Relaxed structures from a DFT study of an ordered monolayer of the sulfonic acid C6H6O3S (R-SO3H → RSO3* + H*, R = phenyl, H* on a surface anion) on bare α-Al2O3(0001)

They can include metastable forms, forms that only their symmetry keeps from distorting, and reference structures, such as a clean host or a free molecule. Many lattices were held, and may come from another functional. Learned potentials proposed many of the starting structures, and made any amorphous part.

A free molecule (6 C, 6 H, 3 O and 1 S atoms), relaxed in rev-vdW-DF2:
16
pbc="F F F"
O 0.454 0.941 -2.743
S -0.245 -0.411 -2.167
O 0.611 -1.473 -2.601
O -1.642 -0.353 -2.508
C -0.068 -0.21 -0.413
C 1.16 -0.511 0.183
C 1.297 -0.343 1.559
C 0.22 0.113 2.323
C -1.003 0.402 1.714
C -1.156 0.243 0.337
H -0.242 1.623 -2.854
H 1.985 -0.881 -0.428
H 2.25 -0.576 2.039
H 0.333 0.24 3.401
H -1.847 0.749 2.315
H -2.107 0.447 -0.157

A slab (16 Al, 12 C, 12 H, 30 O and 2 S atoms), relaxed in rev-vdW-DF2 with the first 10 atoms held:
72
Lattice="2.6948 7.7793 0 -4.4914 1.5559 0 0 0 30" pbc="T T F"
Al -4.49 1.556 1
Al -0.897 4.668 1
O -1.574 0.59 1.137
O -3.192 2.625 1.137
O -0.621 3.009 1.137
O -2.472 5.258 1.137
O 0.401 5.737 1.137
O -1.519 7.677 1.137
Al -3.592 4.149 2.002
Al 0.001 7.261 2.002
Al -1.795 2.074 2.306
Al -2.694 6.742 2.303
O -0.212 1.62 3.295
O -2.194 3.67 3.299
O 0.619 4.048 3.296
O -1.115 6.293 3.293
O 1.401 6.774 3.303
O -0.286 8.708 3.293
Al -4.489 1.557 4.183
Al -0.895 4.672 4.179
Al -0.006 7.263 4.64
Al -3.576 4.137 4.651
O -1.389 0.484 5.483
O -3.361 2.474 5.499
O -0.624 3.221 5.47
O -2.272 5.168 5.507
O 0.179 5.632 5.508
O -1.512 7.877 5.538
Al -1.744 2.08 6.428
Al 1.735 5.204 6.43
Al -0.903 4.605 6.785
Al 2.662 7.759 6.779
O -0.369 1.528 7.63
O -2.105 3.534 7.648
O 0.67 4.186 7.62
O 1.533 6.641 7.637
O -2.909 1.026 7.766
O -1.228 6.222 7.787
Al 0.84 2.581 8.357
H -2.707 1.712 8.453
H -1.915 6.092 8.487
Al 0.187 7.136 8.649
O -0.276 3.22 9.946
O -3.45 2.481 9.99
O -2.119 4.884 10.034
O 0.208 5.645 10.012
O -1.245 7.853 10.024
O 1.389 7.933 10.049
S -0.73 4.553 10.374
S -1.695 9.21 10.406
C -0.686 4.498 12.149
H -2.317 2.132 12.241
H 0.487 2.696 12.219
C -1.663 9.209 12.179
H -1.854 6.308 12.313
H 0.801 6.939 12.353
C -3.181 1.81 12.827
C -0.018 3.467 12.804
C -1.33 5.517 12.856
C 1.708 7.223 12.89
C -3.136 1.77 14.22
C -0.005 3.451 14.201
C -1.306 5.491 14.249
C 1.769 7.186 14.284
H -2.22 2.069 14.733
H 0.517 2.646 14.721
H -1.815 6.279 14.807
H 0.892 6.862 14.847
C -0.647 4.458 14.922
C -1.557 9.128 14.948
H -0.637 4.439 16.016
H -1.518 9.104 16.041

A slab (16 Al, 12 C, 12 H, 30 O and 2 S atoms), relaxed in rev-vdW-DF2 with the first 10 atoms held:
72
Lattice="2.6948 7.7793 0 -4.4914 1.5559 0 0 0 30" pbc="T T F"
Al -4.49 1.556 1
Al -0.897 4.668 1
O -1.574 0.59 1.137
O -3.192 2.625 1.137
O -0.621 3.009 1.137
O -2.472 5.258 1.137
O 0.401 5.737 1.137
O -1.519 7.677 1.137
Al -3.592 4.149 2.002
Al 0.001 7.261 2.002
Al -1.794 2.074 2.305
Al 1.798 5.188 2.303
O -0.213 1.627 3.293
O -2.193 3.677 3.298
O 0.623 4.047 3.315
O -1.117 6.284 3.297
O 1.398 6.773 3.289
O -0.284 8.711 3.289
Al -0.903 4.668 4.18
Al -1.793 9.332 4.181
Al -0.001 7.26 4.633
Al -3.586 4.158 4.659
O -1.358 0.471 5.445
O -3.354 2.52 5.487
O -0.648 3.231 5.5
O 0.2 5.633 5.514
O -1.516 7.878 5.495
O -2.27 5.159 5.566
Al -1.786 1.991 6.38
Al 1.77 5.243 6.466
Al -4.458 1.569 6.804
Al -0.84 4.663 6.768
O -2.903 1.126 7.608
O -0.383 1.617 7.615
O 1.54 6.697 7.628
O 0.676 4.194 7.66
O -2.08 3.629 7.789
O -1.203 6.271 7.785
Al 0.764 2.621 8.495
H -1.688 3.024 8.463
H -1.84 6.128 8.529
Al 0.182 7.42 8.497
O -3.463 2.707 9.92
O -1.171 8.04 9.932
O -0.372 3.34 9.99
O 1.418 8.073 9.973
O -2.124 5.06 10.116
O 0.231 5.749 10.086
S -4.358 1.598 10.311
S -0.734 4.714 10.456
C -4.31 1.57 12.083
H -2.266 2.259 12.153
C -0.679 4.609 12.226
H 0.85 7.077 12.245
H 0.496 2.805 12.254
H -1.836 6.423 12.438
C -3.13 1.931 12.735
C 1.757 7.35 12.788
C 0.001 3.569 12.856
C -1.307 5.621 12.959
C -3.08 1.861 14.127
C 1.823 7.281 14.181
C 0.037 3.533 14.252
C -1.261 5.573 14.351
H -2.162 2.146 14.643
H 0.949 6.944 14.74
H 0.567 2.72 14.75
C -1.499 9.206 14.849
H -1.76 6.353 14.929
C -0.594 4.53 14.998
H -1.455 9.157 15.941
H -0.567 4.493 16.091

A slab (16 Al, 12 C, 12 H, 30 O and 2 S atoms), relaxed in rev-vdW-DF2 with the first 10 atoms held:
72
Lattice="2.6948 7.7793 0 -4.4914 1.5559 0 0 0 30" pbc="T T F"
Al -4.49 1.556 1
Al -0.897 4.668 1
O -1.574 0.59 1.137
O -3.192 2.625 1.137
O -0.621 3.009 1.137
O -2.472 5.258 1.137
O 0.401 5.737 1.137
O -1.519 7.677 1.137
Al -3.592 4.149 2.002
Al 0.001 7.261 2.002
Al -1.795 2.076 2.305
Al -2.693 6.743 2.304
O -0.219 1.622 3.301
O -2.195 3.673 3.288
O 0.62 4.045 3.3
O -1.117 6.29 3.301
O 1.398 6.784 3.287
O -0.279 8.712 3.3
Al -0.898 4.661 4.182
Al -1.797 9.328 4.181
Al 0.894 2.601 4.644
Al -0.005 7.269 4.644
O -3.352 2.53 5.488
O -0.641 3.243 5.496
O -2.267 5.139 5.513
O 0.241 5.641 5.489
O -1.539 7.911 5.496
O 1.325 8.25 5.512
Al -1.781 2.042 6.422
Al -2.678 6.711 6.423
Al -4.444 1.641 6.785
Al -0.85 4.756 6.786
O -2.942 1.137 7.635
O -0.371 1.657 7.636
O 0.652 4.249 7.636
O -1.267 6.326 7.639
O -2.095 3.627 7.754
O 1.498 6.736 7.752
Al 0.794 2.71 8.499
H -1.681 3.08 8.465
H 1.912 6.19 8.463
Al -0.103 7.379 8.505
O -0.46 3.464 9.944
O -3.55 2.784 9.958
O 0.044 5.9 9.973
O -1.366 8.133 9.95
O 1.293 8.202 10.039
O -2.291 5.093 10.054
S 0.003 0.166 10.362
S -0.886 4.824 10.37
C -4.389 1.692 12.133
C -0.781 4.781 12.141
H -2.347 2.391 12.158
H 0.394 2.976 12.185
H -1.937 6.597 12.335
H 0.771 7.209 12.343
C -3.202 2.075 12.76
C -0.091 3.752 12.78
C -1.399 5.805 12.862
C 1.688 7.492 12.865
C -3.136 2.045 14.153
C -0.032 3.745 14.175
C -1.33 5.786 14.255
C 1.769 7.465 14.258
H -2.213 2.347 14.65
H 0.507 2.942 14.681
H -1.822 6.576 14.824
H 0.9 7.149 14.837
C -4.241 1.632 14.901
C -0.65 4.756 14.911
H -4.186 1.616 15.994
H -0.603 4.744 16.004

A slab (24 Al, 12 C, 12 H, 42 O and 2 S atoms), relaxed in rev-vdW-DF2 with the first 15 atoms held:
92
Lattice="1.7966 12.4468 0 -4.4914 1.5559 0 0 0 30" pbc="T T F"
Al -4.49 1.556 1
Al -0.897 4.668 1
Al -1.796 9.335 1
O -1.574 0.59 1.137
O -3.192 2.625 1.137
O -0.621 3.009 1.137
O -2.472 5.258 1.137
O 0.401 5.737 1.137
O -1.519 7.677 1.137
O 1.121 8.369 1.137
O -0.498 10.404 1.137
O -2.417 12.344 1.137
Al -3.592 4.149 2.002
Al 0.001 7.261 2.002
Al -0.897 11.929 2.002
Al -1.795 2.073 2.296
Al -2.695 6.747 2.296
Al 0.899 9.849 2.313
O -0.22 1.61 3.289
O -2.203 3.659 3.285
O -3.887 5.598 3.272
O -1.118 6.301 3.287
O -3.083 8.339 3.299
O -0.281 8.712 3.303
O -2.005 10.957 3.318
O 0.501 11.45 3.321
O -1.17 13.386 3.32
Al -4.49 1.56 4.206
Al -0.909 4.679 4.153
Al -1.79 9.326 4.207
Al -3.602 4.17 4.605
Al 0.005 7.25 4.645
Al -0.887 11.916 4.656
O -0.643 3.179 5.45
O -2.282 5.133 5.446
O 0.24 5.596 5.448
O -3.456 2.555 5.53
O -1.499 7.902 5.55
O -3.195 9.819 5.509
O -0.655 10.268 5.54
O -2.403 12.59 5.504
O -1.373 0.508 5.562
Al -1.902 2.112 6.326
Al 0.961 9.886 6.429
Al -2.687 6.718 6.483
Al -0.854 4.613 6.709
Al -1.848 9.305 6.83
Al -4.477 1.554 6.9
O -2.868 1.106 7.649
O -1.943 3.46 7.6
O -3.853 5.761 7.601
O -1.305 6.124 7.563
O -2.192 10.873 7.599
O -2.964 8.2 7.702
O 0.642 11.322 7.706
O -0.304 8.78 7.916
O -0.106 1.536 8.14
Al -0.943 11.902 8.232
Al -3.239 4.34 8.337
Al -0.044 6.993 8.342
H -0.975 1.805 8.518
H 0.079 9.315 8.668
O -2.507 4.927 9.918
O -1.183 11.808 10.021
O -0.533 6.482 10.064
O 1.041 9.244 10.195
H -3.709 1.686 10.414
S -1.276 5.323 10.684
S -2.292 11.288 10.941
O -0.436 4.188 10.954
C -4.285 1.572 11.334
H -1.805 8.06 11.576
H -0.029 2.135 11.671
C -2.784 12.745 11.821
O -1.75 10.351 11.897
C -0.244 1.132 12.041
C -1.932 5.977 12.181
C -2.131 7.347 12.334
H -2.16 3.984 12.996
C 0.971 11.011 12.994
C -0.98 0.966 13.217
C -2.329 5.052 13.151
H 0.732 10.005 13.341
C -2.756 7.801 13.497
H -2.912 8.874 13.619
C 0.526 12.132 13.693
H -1.335 1.843 13.765
C -2.955 5.522 14.303
C -3.174 6.893 14.472
H -0.068 12.003 14.6
H -3.279 4.812 15.067
H 0.815 5.699 15.372

A slab (24 Al, 12 C, 12 H, 42 O and 2 S atoms), relaxed in rev-vdW-DF2 with the first 15 atoms held:
92
Lattice="2.6948 7.7793 0 -5.3896 6.2234 0 0 0 30" pbc="T T F"
Al -0.897 4.668 1
Al -5.389 6.224 1
Al -1.796 9.335 1
O -0.621 3.009 1.137
O -2.472 5.258 1.137
O 0.401 5.737 1.137
O -4.091 7.293 1.137
O -1.519 7.677 1.137
O 1.121 8.369 1.137
O -3.37 9.925 1.137
O -0.498 10.404 1.137
O -2.417 12.344 1.137
Al 0.899 2.594 2.002
Al -3.592 4.149 2.002
Al 0.001 7.261 2.002
Al -1.798 2.076 2.303
Al -2.692 6.746 2.301
Al -3.59 11.406 2.305
O -0.222 1.631 3.286
O -2.193 3.678 3.311
O 0.608 4.05 3.321
O -3.862 5.602 3.298
O -1.114 6.277 3.316
O 1.394 6.765 3.287
O -3.087 8.347 3.287
O -0.284 8.711 3.287
O -2.01 10.958 3.29
Al -0.907 4.664 4.224
Al -1.791 9.34 4.188
Al -2.693 13.997 4.154
Al 0.905 2.623 4.634
Al 0.002 7.226 4.628
Al -3.597 4.162 4.652
O -4.28 7.201 5.434
O 1.317 8.231 5.432
O -0.659 3.232 5.538
O -1.501 7.885 5.479
O -3.176 9.837 5.506
O -0.658 10.316 5.493
O -2.422 12.556 5.487
O -2.259 5.149 5.591
O 0.209 5.622 5.591
Al 0.91 9.758 6.343
Al -2.724 6.808 6.386
Al -3.588 11.392 6.567
Al -5.372 6.231 6.728
Al -1.774 9.373 6.809
Al -0.859 4.649 6.874
O -0.425 1.57 7.57
O -3.807 5.868 7.566
O -2.874 8.215 7.612
O -0.213 8.971 7.585
O 1.629 6.688 7.681
O -2.176 10.889 7.69
O 0.616 4.117 7.775
O -1.125 6.271 7.852
O -2.139 3.782 8.045
Al -4.437 8.655 8.206
Al 0.212 7.456 8.295
Al -1.176 12.112 8.351
H -1.708 6.202 8.66
H -1.803 3.175 8.755
O -4.392 7.636 9.878
O -4.311 5.101 10.02
O 0.273 7.798 10.074
O -2.272 6.413 10.253
S -3.716 6.432 10.437
O -1.85 2.391 10.476
O -1.511 9.458 10.539
S -0.12 9.11 10.761
C -4.049 6.529 12.165
H -0.535 6.609 12.152
H -3.437 8.606 12.206
H -1.973 12.246 12.346
C 0.033 8.667 12.476
C -3.779 7.749 12.793
C -4.463 5.401 12.873
C -0.292 7.373 12.893
H -2.093 2.893 13.037
C 0.337 9.674 13.395
C -3.934 7.832 14.175
C -4.616 5.506 14.257
C -0.317 7.092 14.259
H -0.577 6.085 14.596
H -3.72 8.774 14.685
C 0.302 9.379 14.759
H -2.258 12.417 14.829
C -4.351 6.715 14.904
C -0.03 8.092 15.191
H 0.542 10.158 15.486
H -4.476 6.79 15.987
H -0.058 7.866 16.26

A slab (24 Al, 12 C, 12 H, 42 O and 2 S atoms), relaxed in rev-vdW-DF2 with the first 15 atoms held:
92
Lattice="1.7966 12.4468 0 -4.4914 1.5559 0 0 0 30" pbc="T T F"
Al -4.49 1.556 1
Al -0.897 4.668 1
Al -1.796 9.335 1
O -1.574 0.59 1.137
O -3.192 2.625 1.137
O -0.621 3.009 1.137
O -2.472 5.258 1.137
O 0.401 5.737 1.137
O -1.519 7.677 1.137
O 1.121 8.369 1.137
O -0.498 10.404 1.137
O -2.417 12.344 1.137
Al -3.592 4.149 2.002
Al 0.001 7.261 2.002
Al -0.897 11.929 2.002
Al -1.795 2.078 2.299
Al -2.698 6.743 2.298
Al 0.902 9.849 2.308
O -0.221 1.613 3.294
O -2.207 3.661 3.287
O -3.896 5.595 3.281
O -1.124 6.302 3.281
O -3.085 8.339 3.296
O -0.279 8.717 3.302
O -1.997 10.955 3.315
O 0.51 11.448 3.322
O -1.166 13.382 3.31
Al -4.472 1.571 4.195
Al -0.919 4.676 4.161
Al -1.792 9.322 4.2
Al -3.623 4.16 4.632
Al 0 7.249 4.638
Al -0.862 11.925 4.643
O -2.3 5.148 5.447
O 0.204 5.611 5.44
O -3.427 2.539 5.54
O -0.674 3.176 5.492
O -1.493 7.902 5.539
O -3.188 9.826 5.494
O -2.391 12.575 5.478
O -1.375 0.494 5.559
O -0.656 10.259 5.558
Al 0.991 9.885 6.361
Al -1.873 2.1 6.479
Al -2.715 6.73 6.458
Al -0.94 4.638 6.726
Al -1.819 9.289 6.836
Al 1.791 12.419 6.831
O 0.589 4.241 7.531
O -2.942 1.087 7.645
O -1.361 6.142 7.623
O -2.963 8.201 7.619
O -2.236 10.842 7.644
O -2.046 3.54 7.68
O 0.606 11.273 7.667
O -0.295 1.546 7.912
O -0.362 8.67 8.1
Al -0.964 11.899 8.212
Al -3.451 4.34 8.295
Al 0.001 6.861 8.365
H 0.232 9.308 8.557
H -0.72 1.255 8.778
O 0.191 5.837 9.917
O -3.474 5.021 10.023
O -1.162 11.899 10.015
O -0.826 0.599 10.321
S -3.443 6.405 10.647
H -0.821 9.676 10.847
O -2.117 6.899 10.901
S -0.211 12.534 11.027
H -1.305 3.278 11.303
C -0.165 9.848 11.703
O -2.673 1.042 11.877
C 0.259 11.141 12.023
C -0.961 3.807 12.194
C 0.188 4.6 12.168
H -0.113 7.773 12.271
C 0.228 8.782 12.515
C 1.048 11.386 13.149
H -2.909 7.4 13.247
C 0.665 5.255 13.304
H -2.552 3.057 13.421
C -1.659 3.684 13.395
H 1.367 12.404 13.38
C 1.038 9.015 13.629
C 1.442 10.314 13.948
H -3.133 9.735 14.256
C -1.207 4.347 14.54
C -0.047 5.124 14.497
H -2.409 12.049 14.815
H 0.312 5.627 15.398
H -1.762 4.251 15.476

A slab (16 Al, 6 C, 6 H, 27 O and 1 S atoms), relaxed in rev-vdW-DF2 with the first 10 atoms held:
56
Lattice="2.6948 7.7793 0 -4.4914 1.5559 0 0 0 30" pbc="T T F"
Al -4.49 1.556 1
Al -0.897 4.668 1
O -1.574 0.59 1.137
O -3.192 2.625 1.137
O -0.621 3.009 1.137
O -2.472 5.258 1.137
O 0.401 5.737 1.137
O -1.519 7.677 1.137
Al -3.592 4.149 2.002
Al 0.001 7.261 2.002
Al -1.796 2.076 2.299
Al -2.693 6.742 2.302
O -0.222 1.62 3.298
O -2.192 3.669 3.291
O 0.617 4.047 3.297
O -1.112 6.291 3.305
O 1.399 6.784 3.299
O -0.281 8.711 3.306
Al -0.002 0 4.181
Al -0.894 4.661 4.191
Al -3.592 4.148 4.623
Al -0.003 7.268 4.643
O -3.37 2.525 5.487
O -0.608 3.226 5.506
O -2.273 5.149 5.482
O 0.238 5.643 5.521
O -1.547 7.897 5.512
O 1.301 8.251 5.549
Al -2.679 6.691 6.427
Al -1.791 2.101 6.516
Al -4.467 1.609 6.757
Al -0.877 4.692 6.807
O -2.984 1.148 7.636
O -1.283 6.257 7.65
O -0.394 1.547 7.696
O -2.026 3.593 7.655
O 0.649 4.268 7.685
O 1.556 6.699 7.814
Al 0.903 2.611 8.102
Al -0.072 7.338 8.242
H 1.894 6.262 8.655
H -2.24 2.187 9.685
H -2.296 4.677 10.012
O 0.047 7.548 10.041
C -2.987 2.636 10.341
O -2.348 7.361 10.335
C -3.08 4.039 10.449
S -1.118 7.831 10.979
C -3.873 1.84 11.069
C 0.46 3.069 11.302
H 0.426 4.158 11.397
C -0.323 0.86 11.929
C -0.396 2.252 12.042
O -0.854 7.332 12.303
H 1.692 8.005 12.503
H -1.127 2.698 12.719

A slab (16 Al, 6 C, 6 H, 27 O and 1 S atoms), relaxed in rev-vdW-DF2 with the first 10 atoms held:
56
Lattice="2.6948 7.7793 0 -4.4914 1.5559 0 0 0 30" pbc="T T F"
Al -4.49 1.556 1
Al -0.897 4.668 1
O -1.574 0.59 1.137
O -3.192 2.625 1.137
O -0.621 3.009 1.137
O -2.472 5.258 1.137
O 0.401 5.737 1.137
O -1.519 7.677 1.137
Al -3.592 4.149 2.002
Al 0.001 7.261 2.002
Al -1.795 2.074 2.301
Al -2.693 6.742 2.3
O -0.214 1.625 3.293
O -2.192 3.672 3.305
O 0.621 4.048 3.314
O -1.113 6.283 3.297
O 1.396 6.774 3.3
O -0.285 8.713 3.293
Al -0.001 0.004 4.183
Al -0.9 4.666 4.19
Al -3.587 4.141 4.638
Al 0.005 7.27 4.627
O -1.372 0.478 5.482
O -3.363 2.513 5.499
O -0.615 3.213 5.514
O -2.277 5.163 5.535
O 0.18 5.636 5.538
O -1.522 7.861 5.485
Al 1.761 5.207 6.416
Al -1.788 2.047 6.5
Al -0.871 4.616 6.802
Al -1.772 9.305 6.774
O -2.944 1.094 7.621
O 1.595 6.621 7.626
O -0.401 1.484 7.692
O -2.009 3.561 7.692
O 0.679 4.202 7.691
O -1.212 6.212 7.829
Al -3.601 4.085 8.112
Al 0.177 7.338 8.274
H -1.853 6.237 8.587
H -2.264 2.057 9.707
H -2.383 4.52 10.109
O 0.179 7.431 10.07
C -3.035 2.461 10.361
O -2.185 6.999 10.428
C -3.175 3.858 10.49
S -1.004 7.617 11.022
C -3.886 1.623 11.082
C 0.35 2.847 11.354
H 0.288 3.932 11.474
C -0.344 0.602 11.958
C -0.473 1.99 12.084
O -0.648 7.192 12.353
H 1.702 7.72 12.537
H -1.216 2.397 12.773

A slab (16 Al, 6 C, 6 H, 27 O and 1 S atoms), relaxed in rev-vdW-DF2 with the first 10 atoms held:
56
Lattice="2.6948 7.7793 0 -4.4914 1.5559 0 0 0 30" pbc="T T F"
Al -4.49 1.556 1
Al -0.897 4.668 1
O -1.574 0.59 1.137
O -3.192 2.625 1.137
O -0.621 3.009 1.137
O -2.472 5.258 1.137
O 0.401 5.737 1.137
O -1.519 7.677 1.137
Al -3.592 4.149 2.002
Al 0.001 7.261 2.002
Al -1.796 2.077 2.3
Al -2.693 6.742 2.302
O -0.222 1.622 3.299
O -2.192 3.67 3.291
O 0.617 4.047 3.3
O -1.112 6.29 3.308
O 1.4 6.783 3.297
O -0.281 8.71 3.303
Al -0.001 0.001 4.176
Al -0.895 4.66 4.195
Al -3.593 4.149 4.625
Al -0.001 7.268 4.641
O -3.358 2.524 5.483
O -0.611 3.233 5.509
O -2.274 5.144 5.492
O 0.239 5.646 5.523
O -1.543 7.898 5.51
O 1.301 8.249 5.542
Al -2.678 6.694 6.426
Al -1.787 2.102 6.524
Al -4.457 1.61 6.743
Al -0.875 4.693 6.819
O -0.376 1.56 7.645
O -1.284 6.264 7.646
O -2.983 1.159 7.651
O -2.009 3.595 7.705
O 0.659 4.274 7.685
O 1.564 6.711 7.808
Al -3.58 4.17 8.101
Al -0.073 7.34 8.236
H 1.92 6.3 8.649
H -0.572 0.703 9.858
H -0.282 3.173 10.003
O 0.116 7.461 10.023
C 0.246 1.115 10.441
O -2.245 7.6 10.437
C 0.467 2.502 10.458
S -0.943 7.849 11.048
C -3.423 1.836 11.192
C -3.007 4.599 11.264
H -2.857 5.679 11.291
C -2.421 2.367 12.011
C -2.217 3.751 12.041
O -0.665 7.244 12.322
H -1.806 1.697 12.618
H -1.436 4.176 12.676
